Relaxed structures from a DFT study of interstitial H in amorphous In-Ga-Zn oxide (In:Ga:Zn = 1:2:1)

They can include metastable forms and reference structures, such as a clean host or a free molecule. Learned potentials proposed many of the starting structures, and made any amorphous part.

A periodic cell (Ga36HIn18O99Zn18, charge -1), relaxed in HSE06:
172
Lattice="13.0226 0 0 0 13.0226 0 0 0 13.0226" pbc="T T T"
Ga 3.871 2.635 0.097
O 10.941 12.978 0.161
Zn 7.061 1.566 0.314
O 0.864 12.177 0.251
O 2.158 6.571 0.385
O 6.415 9.232 0.431
Ga 5.973 7.444 0.556
Zn 9.022 6.886 0.725
O 10.893 2.922 0.924
O 4.049 11.175 0.886
O 7.301 3.625 1.024
Ga 10.798 9.204 0.984
O 6.008 -0.001 1.097
Zn 2.167 11.069 1.221
O 1.476 9.292 1.256
O 8.622 1.288 1.541
O 11.864 7.694 1.454
In 12.316 12.252 1.607
O 9.917 5.412 1.675
O 9.203 8.593 1.702
O 4.461 2.469 1.848
In 5.931 10.852 1.849
O 11.609 10.431 2.008
In 9.126 3.255 2.135
In 5.463 4.478 2.096
In 1.659 5.643 2.131
O 5.644 6.67 2.189
O 8.032 11.374 2.289
Zn 12.484 2.949 2.362
O 12.815 4.871 2.447
Ga 11.496 6.136 2.357
Zn 0.18 8.686 2.518
O 1.385 2.341 2.597
O 3.353 4.711 2.613
Zn 4.98 0.683 2.687
Ga 8.258 0.102 2.84
O 12.282 0.886 2.944
Ga 8.458 9.681 2.999
O 1.027 11.919 3.022
Ga 3.078 2.904 3.199
O 6.692 9.231 3.21
Ga 1.25 0.743 3.538
O 1.146 7.074 3.478
O 10.744 3.091 3.629
Ga 5.571 7.851 3.649
O 5.237 11.801 3.658
O 6.843 0.91 3.8
O 3.347 1.009 3.812
O 4.022 8.837 3.787
O 8.147 3.968 3.881
O 9.668 0.11 4.073
O 5.328 3.797 4.072
Ga 11.026 1.359 4.247
O 11.172 6.456 4.213
O 12.656 9.192 4.288
O 9.555 9.773 4.454
Zn 3.868 10.718 4.484
Ga 0.297 10.88 4.464
H 2.778 3.372 4.726
In 9.774 4.885 4.753
In 2.322 8.195 4.777
Zn 10.954 8.484 4.791
In 6.861 2.753 5.047
O 5.841 6.705 5.05
O 1.966 10.293 5.049
Zn 0.035 6.024 5.067
Ga 6.198 12.599 5.057
Ga 4.9 5.126 5.281
O 1.18 0.761 5.378
In 9.815 11.582 5.441
O 12.095 11.755 5.508
O 0.56 4.244 5.642
O 7.61 11.694 5.77
In 3.236 0.748 5.973
O 11.587 1.358 5.976
O 3.301 5.563 5.982
O 8.885 6.32 6.072
O 3.95 11.832 6.138
O 5.689 0.989 6.194
O 1.106 7.268 6.15
Ga 2.247 4.019 6.319
Zn 12.194 3.18 6.38
O 10.363 3.859 6.375
Ga 12.875 0.086 6.613
O 8.057 2.136 6.62
O 6.009 4.368 6.611
Zn 7.053 6.146 6.573
O 3.534 8.637 6.642
O 10.818 8.583 6.887
O 3.248 2.571 6.955
In 2.472 10.615 7.138
O 11.833 6.194 7.202
Ga 10.146 6.808 7.293
Zn 12.796 8.089 7.346
Zn 7.184 10.968 7.528
O 10.149 11.562 7.51
Ga 6.963 1.036 7.643
Ga 9.457 2.918 7.583
O 1.412 12.481 7.568
In 2.495 6.868 7.676
Zn 4.87 3.228 7.825
Ga 4.983 8.538 7.779
O 6.449 7.423 7.949
O 0.789 9.631 7.936
O 1.993 4.836 8.125
O 8.36 9.518 8.066
Ga 10.158 9.826 8.116
O 5.46 10.259 8.169
O 12.23 3.319 8.305
O 12.196 0.323 8.477
O 7.353 12.571 8.576
O 9.446 1.469 8.745
In 12.894 5.217 8.771
Ga 10.409 12.95 8.763
O 6.112 2.062 8.883
O 9.187 6.86 8.944
O 9.122 4.047 9.011
O 0.813 7.143 8.992
O 3.903 7.688 8.999
Ga 7.78 8.077 8.992
O 2.835 11.003 9.25
Ga 1.238 12.152 9.376
O 4.127 3.499 9.686
Ga 4.579 10.849 9.716
In 12.735 2.024 9.756
O 10.819 9.328 9.754
Ga 2.59 4.419 9.872
In 0.999 9.032 9.938
Ga 9.713 5.42 10.061
O 11.477 5.875 10.178
O 0.916 3.797 10.367
O 0.359 10.958 10.448
O 10.224 12.13 10.379
Zn 6.996 12.761 10.431
O 1.185 0.651 10.453
Ga 5.561 2.731 10.501
In 8.935 2.618 10.573
O 5.194 9.4 10.738
O 5.081 12.328 10.657
O 3.068 5.933 10.781
Ga 3.955 7.826 10.819
O 7.952 8.611 10.778
Zn 11.599 10.901 10.872
O 11.001 2.168 11.016
O 7.014 3.727 10.953
Ga 9.764 8.802 11.165
O 2.525 8.836 11.368
O 8.092 0.98 11.627
O 9.275 4.597 11.676
Ga 11.999 6.733 11.743
Ga 6.717 9.699 11.708
O 0.018 8.201 11.752
O 7.491 11.337 11.768
O 5.306 1.867 12.115
O 10.256 7.362 12.176
In 9.275 12.239 12.232
Ga 1.306 0.626 12.315
Zn 0.715 3.889 12.316
O 4.653 7.156 12.378
O 10.322 10.129 12.389
Ga 7.019 4.659 12.507
Ga 3.53 5.58 12.53
In 4.593 12.722 12.604
Ga 11.377 1.667 12.723
O 0.171 2.005 12.746
O 12.458 5.278 12.733
O 2.61 3.908 12.758
Ga 1.572 8.226 12.826
O 2.993 0.981 12.863
Zn 10.701 4.563 12.942
O 7.369 6.417 12.925
O 5.095 4.582 13.009

A periodic cell (Ga36HIn18O99Zn18, charge +1), relaxed in r2SCAN:
172
Lattice="13.0226 0 0 0 13.0226 0 0 0 13.0226" pbc="T T T"
Ga 3.921 2.674 0.014
O 11.042 12.957 0.134
O 0.915 12.133 0.218
Zn 7.057 1.548 0.286
O 2.059 6.528 0.433
O 6.546 9.176 0.439
Ga 6.011 7.41 0.549
Zn 9.015 6.909 0.661
O 4.094 11.093 0.702
O 10.858 2.89 0.857
O 7.311 3.586 0.934
Zn 2.245 10.96 1.021
O 6.011 13.005 1.047
Ga 10.914 9.216 1.058
O 1.446 9.282 1.381
O 8.602 1.23 1.547
O 9.874 5.4 1.626
O 11.938 7.705 1.575
In 12.403 12.242 1.63
O 9.292 8.56 1.714
O 4.553 2.445 1.753
In 5.946 10.819 1.75
In 9.091 3.227 2.084
In 5.57 4.444 2.064
In 1.606 5.547 2.169
O 5.793 6.589 2.189
O 11.675 10.438 2.153
O 8.058 11.351 2.19
Zn 12.386 2.945 2.278
Ga 11.441 6.114 2.333
O 12.736 4.825 2.486
Zn 4.997 0.615 2.639
O 3.378 4.705 2.658
Zn 0.267 8.599 2.737
Ga 8.203 0.051 2.856
O 12.335 0.983 2.904
Ga 8.461 9.674 2.936
O 1.389 2.637 3.068
Ga 3.27 2.89 3.093
O 1.045 12.006 3.122
O 6.704 9.227 3.189
O 5.105 11.704 3.522
Ga 1.22 0.837 3.64
O 10.661 3.081 3.604
O 1.121 6.976 3.582
Ga 5.664 7.8 3.622
O 4.04 8.665 3.734
O 6.743 0.766 3.809
O 3.391 1.12 3.81
O 8.011 3.928 3.827
O 9.665 0.057 4.045
O 5.169 3.63 4.043
Ga 10.985 1.342 4.195
O 11.075 6.44 4.192
Zn 3.737 10.57 4.281
O 9.492 9.774 4.449
O 12.583 9.142 4.535
Ga 0.352 10.863 4.481
H 0.865 3.674 4.566
In 9.666 4.828 4.748
Zn 10.767 8.398 4.667
In 2.609 7.726 4.88
In 6.777 2.616 4.989
O 5.902 6.644 5.024
O 1.982 10.145 5.074
Ga 5.948 12.411 5.095
Ga 4.922 5.082 5.194
Zn 12.869 6.109 5.17
O 0.651 4.142 5.415
O 1.23 0.832 5.477
O 3.222 5.596 5.545
In 9.765 11.57 5.471
O 12.153 11.682 5.585
O 7.505 11.676 5.761
O 11.608 1.298 5.896
In 3.296 0.792 5.967
O 4.079 11.822 5.961
O 8.913 6.307 6.089
O 5.57 0.969 6.176
O 1.073 7.209 6.226
O 10.297 3.719 6.335
Zn 12.112 3.104 6.36
Ga 2.261 4.285 6.461
O 6.01 4.371 6.546
Ga 12.9 0.061 6.635
O 7.983 2.022 6.566
O 3.326 2.81 6.622
Zn 7.076 6.123 6.583
Zn 12.895 8.742 6.562
O 3.617 8.558 6.659
O 10.913 8.559 6.875
O 11.835 5.923 7.029
In 2.659 10.601 7.104
Ga 10.257 6.772 7.265
Ga 9.305 2.861 7.544
Zn 7.212 10.899 7.516
O 10.166 11.537 7.533
Ga 6.875 0.937 7.602
O 1.452 12.388 7.551
Zn 4.891 3.276 7.758
Ga 5.02 8.448 7.853
O 1.085 9.357 7.943
In 2.186 7.335 7.994
O 6.47 7.328 8.028
O 8.419 9.455 7.994
O 12.839 3.287 8.067
O 2.1 5.127 8.101
Ga 10.214 9.785 8.135
O 5.49 10.201 8.164
O 12.2 0.364 8.446
O 7.347 12.515 8.562
O 9.432 1.444 8.733
O 6.07 2.055 8.788
In 12.886 5.245 8.758
Ga 10.422 12.939 8.786
O 9.281 6.862 8.918
O 9.132 4.023 8.972
Ga 7.846 8.048 8.984
O 3.853 7.845 9.13
O 2.932 11.046 9.222
O 0.706 7.041 9.445
Ga 1.373 12.145 9.386
O 4.074 3.482 9.579
In 12.846 2.047 9.684
Ga 4.664 10.844 9.722
O 10.924 9.36 9.783
Ga 2.628 4.539 9.857
Ga 9.655 5.407 10.055
In 0.733 9.015 10.079
O 11.447 5.708 10.189
Ga 5.533 2.724 10.408
O 0.972 3.853 10.363
O 0.318 11.004 10.358
O 10.181 12.172 10.428
Zn 7.085 12.743 10.428
O 1.259 0.653 10.453
In 8.957 2.589 10.553
O 5.148 12.377 10.577
O 8.034 8.658 10.746
O 6.989 3.723 10.844
O 3.161 5.969 10.836
O 5.203 9.435 10.832
O 11.103 2.201 10.94
Ga 3.896 7.939 10.959
Zn 11.597 11.036 10.96
Ga 9.85 8.816 11.194
O 2.385 8.868 11.462
O 8.121 0.983 11.645
O 9.213 4.552 11.668
Ga 12.014 6.675 11.683
Ga 6.787 9.685 11.719
O 7.5 11.352 11.817
O 12.885 8.252 11.935
O 5.307 1.865 12.029
O 10.242 7.279 12.103
Ga 1.347 0.63 12.324
Zn 0.73 3.91 12.307
Ga 7.058 4.642 12.407
In 9.269 12.246 12.362
O 10.398 10.129 12.452
In 4.615 12.738 12.522
Ga 3.514 5.609 12.602
O 4.532 7.258 12.557
Ga 11.434 1.658 12.655
O 0.226 2.01 12.835
O 2.595 3.926 12.85
O 12.445 5.26 12.754
O 7.375 6.412 12.821
O 3.016 0.999 12.916
Zn 10.676 4.558 12.9
Ga 1.476 8.201 12.938
O 5.102 4.586 12.976

A periodic cell (Ga36HIn18O99Zn18, charge +1), relaxed in HSE06:
172
Lattice="13.0226 0 0 0 13.0226 0 0 0 13.0226" pbc="T T T"
O 11.021 12.958 0.142
O 0.912 12.144 0.233
Zn 7.077 1.551 0.292
O 2.093 6.53 0.446
O 6.514 9.188 0.434
Ga 6.003 7.416 0.552
Zn 9.023 6.898 0.676
O 4.1 11.118 0.72
O 10.858 2.885 0.865
O 7.306 3.599 0.958
Ga 10.899 9.203 1.047
Zn 2.246 10.95 1.003
O 6.016 13.013 1.044
O 1.451 9.272 1.361
O 8.6 1.259 1.582
O 9.894 5.394 1.63
O 11.922 7.698 1.578
In 12.386 12.218 1.617
O 4.521 2.443 1.728
O 9.277 8.571 1.709
In 5.941 10.829 1.764
In 9.099 3.241 2.1
In 5.527 4.442 2.052
O 11.679 10.417 2.128
In 1.619 5.589 2.183
O 5.731 6.595 2.181
O 8.036 11.359 2.222
Zn 12.379 2.945 2.288
Ga 11.455 6.104 2.342
O 12.767 4.835 2.478
Zn 5.021 0.634 2.647
O 3.329 4.648 2.685
Zn 0.253 8.612 2.72
Ga 8.206 0.06 2.865
O 12.293 0.932 2.899
Ga 8.45 9.677 2.937
O 1.337 2.553 3.03
Ga 3.191 2.837 3.02
O 1.014 11.982 3.13
O 6.698 9.22 3.169
O 5.118 11.712 3.538
O 10.692 3.077 3.605
O 1.138 7.005 3.582
Ga 5.653 7.805 3.616
Ga 1.133 0.793 3.652
O 6.754 0.782 3.819
O 3.427 1.146 3.808
O 4.041 8.678 3.758
O 8.081 3.918 3.858
O 5.257 3.684 4.016
O 9.645 0.064 4.078
Ga 10.973 1.337 4.194
O 11.085 6.431 4.197
Zn 3.75 10.58 4.318
O 9.487 9.776 4.444
O 12.584 9.141 4.54
Ga 0.346 10.857 4.503
H 0.857 3.685 4.583
Zn 10.771 8.407 4.677
In 9.697 4.83 4.775
In 2.606 7.754 4.891
In 6.803 2.636 4.979
O 5.918 6.663 5.016
O 1.975 10.148 5.093
Ga 5.966 12.427 5.091
Ga 4.949 5.097 5.18
Zn 12.875 6.115 5.182
O 0.668 4.148 5.428
O 1.255 0.78 5.477
O 3.248 5.61 5.532
In 9.741 11.562 5.471
O 12.139 11.677 5.59
O 7.501 11.666 5.762
In 3.322 0.817 5.923
O 11.657 1.305 5.866
O 4.058 11.842 5.972
O 8.93 6.303 6.1
O 5.578 0.969 6.169
O 1.085 7.213 6.226
O 10.298 3.701 6.345
Zn 12.117 3.098 6.381
Ga 2.295 4.303 6.444
O 6.008 4.392 6.549
Ga 12.895 0.045 6.638
O 7.963 2.048 6.58
O 3.33 2.814 6.618
Zn 7.08 6.144 6.578
Zn 12.9 8.739 6.582
O 3.614 8.569 6.667
O 10.911 8.565 6.886
O 11.835 5.936 7.038
In 2.647 10.617 7.11
Ga 10.26 6.782 7.277
Zn 7.202 10.909 7.527
O 10.149 11.538 7.524
Ga 6.86 0.955 7.605
Ga 9.292 2.869 7.557
O 1.399 12.343 7.569
Zn 4.894 3.295 7.758
Ga 5.018 8.458 7.855
In 2.198 7.33 7.985
O 6.471 7.346 8.026
O 1.106 9.343 7.955
O 8.408 9.459 8.009
O 12.789 3.302 8.103
O 2.103 5.125 8.087
Ga 10.196 9.791 8.133
O 5.481 10.206 8.17
O 12.177 0.389 8.429
O 7.333 12.533 8.559
O 9.423 1.451 8.739
O 6.055 2.062 8.793
In 12.887 5.253 8.758
Ga 10.414 12.948 8.769
O 9.273 6.857 8.921
O 9.125 4.021 8.984
Ga 7.844 8.046 8.989
O 3.86 7.827 9.121
O 2.939 11.067 9.217
O 0.721 7.037 9.421
Ga 1.362 12.127 9.395
O 4.092 3.517 9.583
In 12.829 2.043 9.687
Ga 4.661 10.847 9.726
Ga 2.626 4.543 9.845
O 10.887 9.353 9.778
Ga 9.664 5.402 10.053
In 0.774 8.993 10.08
O 11.448 5.733 10.176
O 0.983 3.841 10.347
Ga 5.543 2.747 10.407
O 0.328 10.966 10.361
O 10.212 12.169 10.406
Zn 7.079 12.745 10.429
O 1.219 0.634 10.451
In 8.967 2.595 10.563
O 5.154 12.357 10.609
O 3.143 5.972 10.829
O 8.021 8.639 10.755
O 5.207 9.434 10.821
O 7.002 3.725 10.869
Ga 3.91 7.932 10.945
Zn 11.596 10.987 10.929
O 11.1 2.191 10.952
Ga 9.833 8.805 11.196
O 2.404 8.858 11.46
O 8.139 0.984 11.643
O 9.233 4.552 11.662
Ga 12.009 6.672 11.687
Ga 6.782 9.688 11.718
O 7.536 11.335 11.791
O 12.914 8.225 11.918
O 5.31 1.873 12.015
O 10.252 7.289 12.119
Ga 1.336 0.626 12.317
Zn 0.739 3.901 12.288
In 9.294 12.242 12.304
Ga 7.048 4.644 12.431
O 10.399 10.115 12.44
O 4.557 7.237 12.521
In 4.62 12.746 12.534
Ga 3.518 5.605 12.582
Ga 11.431 1.653 12.666
O 12.451 5.252 12.735
O 0.22 2.004 12.82
O 2.608 3.923 12.825
O 3.015 0.995 12.863
Zn 10.686 4.549 12.906
O 7.373 6.407 12.855
Ga 1.492 8.187 12.929
Ga 3.917 2.664 13.006
O 5.101 4.589 12.979

A periodic cell (Ga36HIn18O99Zn18, charge +1), relaxed in r2SCAN:
172
Lattice="13.0226 0 0 0 13.0226 0 0 0 13.0226" pbc="T T T"
Ga 3.926 2.708 0.035
O 10.965 12.98 0.132
O 0.9 12.191 0.247
Zn 7.089 1.554 0.305
O 6.46 9.207 0.432
O 2.256 6.627 0.465
Ga 5.979 7.437 0.583
Zn 8.983 6.829 0.812
Ga 10.737 9.073 0.848
O 4.097 11.168 0.772
O 10.873 2.923 0.911
O 7.297 3.601 1.004
Zn 2.245 11.103 1.121
O 6.06 13.015 1.068
O 1.6 9.317 1.313
O 11.935 7.659 1.507
O 8.627 1.24 1.559
In 12.303 12.229 1.565
O 9.934 5.399 1.737
O 9.205 8.532 1.738
O 4.546 2.428 1.769
In 5.962 10.843 1.797
In 1.633 5.361 1.928
O 11.621 10.343 1.855
In 9.102 3.221 2.134
In 5.498 4.447 2.135
O 5.569 6.636 2.191
Zn 0.042 9.027 2.309
O 8.058 11.324 2.292
Zn 12.401 2.916 2.353
Ga 11.521 6.127 2.416
O 12.785 4.808 2.472
O 1.373 2.328 2.636
Zn 5.078 0.67 2.689
O 3.295 4.569 2.808
Ga 8.216 0.058 2.864
O 12.227 0.886 2.942
Ga 3.145 2.75 3.023
Ga 8.454 9.628 3.024
O 0.976 11.919 3.011
O 6.67 9.189 3.22
Ga 1.098 0.74 3.539
O 10.699 3.066 3.643
O 5.208 11.799 3.569
O 1.606 6.566 3.7
Ga 5.495 7.843 3.655
O 6.809 0.848 3.838
O 3.939 8.835 3.761
O 3.452 1.128 3.88
O 8.075 3.971 3.854
O 9.645 0.07 4.086
O 5.268 3.715 4.099
H 2.18 5.968 4.224
O 12.897 9.106 4.224
Ga 10.964 1.339 4.277
O 11.227 6.453 4.276
O 9.645 9.737 4.425
Zn 3.878 10.701 4.379
Ga 0.343 10.9 4.495
In 9.727 4.865 4.731
In 2.162 8.314 4.749
Zn 11.082 8.491 4.765
O 5.786 6.686 5.048
In 6.837 2.695 5.051
O 2.025 10.424 5.101
Ga 6.029 12.527 5.143
Ga 4.867 5.092 5.276
O 1.171 0.746 5.362
Zn 12.884 5.923 5.377
In 9.73 11.548 5.456
O 12.111 11.686 5.54
O 0.609 4.132 5.588
O 7.532 11.647 5.761
O 3.207 5.524 5.867
In 3.22 0.73 5.993
O 11.577 1.308 5.994
O 4.15 11.867 6.037
O 8.874 6.311 6.057
O 5.7 1.042 6.241
O 1.019 7.308 6.166
Zn 12.218 3.111 6.377
O 10.422 3.875 6.355
Ga 2.187 4.077 6.473
Zn 7.037 6.139 6.546
Ga 12.891 0.041 6.619
O 8.122 2.131 6.59
O 5.999 4.383 6.61
O 3.52 8.634 6.621
O 3.299 2.661 6.755
O 10.863 8.57 6.872
O 11.842 6.145 7.226
In 2.602 10.631 7.168
Ga 10.149 6.79 7.266
Zn 12.782 8.166 7.427
Zn 7.172 10.952 7.538
O 10.158 11.551 7.501
O 1.538 12.537 7.54
Ga 7.034 1.031 7.629
Ga 9.499 2.932 7.56
In 2.449 6.962 7.676
Zn 4.915 3.193 7.775
Ga 4.989 8.528 7.759
O 6.449 7.413 7.932
O 0.863 9.673 7.947
O 8.37 9.509 8.055
Ga 10.172 9.814 8.109
O 5.42 10.274 8.129
O 1.991 4.913 8.162
O 12.313 3.33 8.287
O 12.251 0.256 8.475
O 7.424 12.561 8.565
O 9.506 1.484 8.726
Ga 10.423 12.938 8.745
O 6.189 2.092 8.851
In 12.874 5.242 8.885
O 9.213 6.869 8.931
O 9.185 4.059 9.005
O 0.768 7.193 9.024
O 3.896 7.705 8.999
Ga 7.783 8.063 8.977
O 2.855 11.011 9.278
Ga 1.255 12.177 9.356
O 4.106 3.429 9.631
In 12.748 2.01 9.746
O 10.87 9.327 9.741
Ga 4.613 10.871 9.724
Ga 2.623 4.424 9.876
In 1.031 9.082 9.982
Ga 9.704 5.44 10.074
O 11.458 5.946 10.273
O 1.22 0.678 10.442
O 0.942 3.813 10.387
O 10.212 12.153 10.371
Zn 7.03 12.769 10.41
Ga 5.593 2.731 10.454
O 0.371 11.005 10.464
In 8.945 2.619 10.553
O 5.104 12.391 10.591
O 5.237 9.405 10.712
O 3.063 5.925 10.8
Ga 4.004 7.862 10.815
O 7.972 8.575 10.774
O 7.025 3.769 10.906
Zn 11.604 10.957 10.86
O 11.026 2.226 11.005
Ga 9.774 8.835 11.134
O 2.576 8.86 11.399
O 8.106 0.991 11.62
O 9.267 4.655 11.713
Ga 6.748 9.683 11.708
Ga 12.034 6.785 11.839
O 0.065 8.249 11.834
O 7.46 11.347 11.765
O 5.345 1.883 12.072
Ga 1.333 0.648 12.308
Zn 0.701 3.868 12.311
O 4.716 7.142 12.34
O 10.336 7.539 12.348
In 9.261 12.229 12.254
O 10.274 10.19 12.351
Ga 7.051 4.647 12.488
Ga 3.557 5.619 12.54
In 4.632 12.778 12.559
Ga 11.378 1.675 12.704
O 3.015 1.057 12.835
O 0.177 2.008 12.77
O 12.495 5.293 12.786
Ga 1.645 8.251 12.871
O 2.544 3.986 12.989
O 5.063 4.536 13.008
Zn 10.715 4.587 12.962
O 7.369 6.394 12.963

A periodic cell (Ga36HIn18O99Zn18, charge +1), relaxed in HSE06:
172
Lattice="13.0226 0 0 0 13.0226 0 0 0 13.0226" pbc="T T T"
Ga 3.93 2.698 0.003
O 10.961 12.98 0.122
Zn 7.101 1.562 0.292
O 0.91 12.201 0.263
O 6.429 9.22 0.433
O 2.255 6.608 0.465
Ga 5.97 7.443 0.579
Zn 8.982 6.83 0.812
Ga 10.729 9.068 0.831
O 4.105 11.203 0.829
O 10.879 2.927 0.908
O 7.304 3.61 1.002
Zn 2.244 11.079 1.121
O 6.073 13.019 1.068
O 1.59 9.298 1.307
O 8.659 1.265 1.532
O 11.916 7.656 1.509
In 12.298 12.213 1.542
O 4.543 2.428 1.734
O 9.945 5.398 1.721
O 9.196 8.544 1.721
O 11.614 10.34 1.822
In 5.959 10.848 1.83
In 1.671 5.415 1.983
In 9.114 3.239 2.127
In 5.475 4.452 2.102
O 5.549 6.649 2.187
Zn 12.416 2.93 2.342
Zn 0.024 9.028 2.306
O 8.054 11.333 2.3
O 12.824 4.828 2.445
Ga 11.528 6.115 2.405
Zn 5.12 0.691 2.685
O 1.366 2.265 2.666
Ga 8.284 0.067 2.817
O 3.296 4.521 2.785
O 12.202 0.869 2.915
Ga 3.131 2.708 2.979
Ga 8.462 9.634 3.014
O 0.926 11.897 3.021
O 6.682 9.197 3.209
Ga 1.01 0.702 3.565
O 10.725 3.076 3.627
Ga 5.503 7.856 3.65
O 5.256 11.812 3.635
O 1.698 6.584 3.733
O 6.895 0.89 3.798
O 3.972 8.869 3.812
O 3.569 1.171 3.89
O 8.133 3.965 3.861
O 9.669 0.066 4.078
O 5.339 3.766 4.063
O 12.863 9.096 4.215
Ga 10.966 1.353 4.257
H 2.233 5.986 4.298
O 11.231 6.424 4.269
O 9.652 9.736 4.411
Zn 3.922 10.717 4.496
Ga 0.327 10.873 4.504
In 9.753 4.861 4.749
In 2.203 8.318 4.791
Zn 11.07 8.471 4.758
In 6.86 2.734 5.035
O 5.793 6.7 5.039
O 1.994 10.388 5.109
Ga 6.221 12.583 5.052
Ga 4.88 5.104 5.252
O 1.218 0.667 5.368
Zn 12.879 5.915 5.414
In 9.792 11.538 5.439
O 12.101 11.673 5.548
O 0.608 4.129 5.61
O 3.211 5.502 5.816
O 7.611 11.636 5.751
In 3.286 0.74 5.943
O 11.633 1.308 5.942
O 8.882 6.294 6.067
O 4.011 11.841 6.144
O 5.723 0.981 6.185
O 1.021 7.302 6.174
Zn 12.213 3.105 6.403
O 10.403 3.829 6.353
Ga 2.199 4.082 6.467
Zn 7.03 6.163 6.538
Ga 12.882 0.029 6.638
O 8.075 2.151 6.599
O 5.991 4.392 6.594
O 3.502 8.623 6.649
O 3.298 2.654 6.75
O 10.854 8.566 6.88
O 11.823 6.138 7.238
In 2.535 10.657 7.186
Ga 10.137 6.799 7.28
Zn 12.769 8.145 7.436
Zn 7.175 10.956 7.526
O 10.147 11.549 7.495
Ga 6.995 1.034 7.625
Ga 9.451 2.941 7.569
O 1.427 12.492 7.605
In 2.421 6.99 7.71
Zn 4.891 3.24 7.78
Ga 4.973 8.533 7.774
O 6.435 7.42 7.937
O 0.886 9.609 7.983
O 2.012 4.935 8.149
O 8.361 9.502 8.05
Ga 10.153 9.817 8.104
O 5.44 10.261 8.151
O 12.321 3.344 8.302
O 12.172 0.327 8.458
O 7.395 12.569 8.554
O 9.449 1.491 8.729
Ga 10.38 12.952 8.732
O 6.124 2.081 8.828
In 12.868 5.237 8.893
O 9.191 6.867 8.933
O 9.171 4.059 9.015
O 0.748 7.17 9.047
O 3.891 7.704 9.013
Ga 7.768 8.069 8.98
O 2.859 11.03 9.295
Ga 1.274 12.159 9.415
O 4.115 3.478 9.64
In 12.727 2.005 9.74
O 10.839 9.323 9.733
Ga 4.613 10.875 9.722
Ga 2.616 4.444 9.873
In 1.019 9.059 10.006
Ga 9.69 5.442 10.071
O 11.439 5.947 10.258
Ga 5.59 2.741 10.441
O 0.944 3.814 10.371
O 10.203 12.151 10.351
Zn 7.027 12.759 10.408
O 1.174 0.67 10.465
O 0.359 10.977 10.473
In 8.951 2.622 10.56
O 5.11 12.367 10.627
O 5.223 9.415 10.728
O 3.049 5.94 10.802
Ga 3.999 7.873 10.825
O 7.955 8.581 10.772
Zn 11.585 10.943 10.832
O 7.03 3.753 10.911
O 11.021 2.219 11.012
Ga 9.752 8.84 11.132
O 2.562 8.851 11.408
O 8.114 0.99 11.61
O 9.258 4.658 11.705
Ga 6.737 9.693 11.715
Ga 12.016 6.78 11.822
O 0.064 8.225 11.835
O 7.486 11.338 11.755
O 5.343 1.883 12.051
In 9.273 12.234 12.221
Ga 1.329 0.659 12.325
Zn 0.712 3.879 12.301
O 4.708 7.141 12.341
O 10.329 7.546 12.337
O 10.267 10.188 12.338
Ga 7.053 4.65 12.485
Ga 3.558 5.611 12.526
In 4.638 12.776 12.578
Ga 11.381 1.676 12.71
O 3.024 1.046 12.807
O 0.176 2.018 12.784
O 12.48 5.289 12.754
O 2.57 3.972 12.935
Zn 10.712 4.58 12.949
Ga 1.637 8.229 12.873
O 5.077 4.548 12.996
O 7.36 6.396 12.972
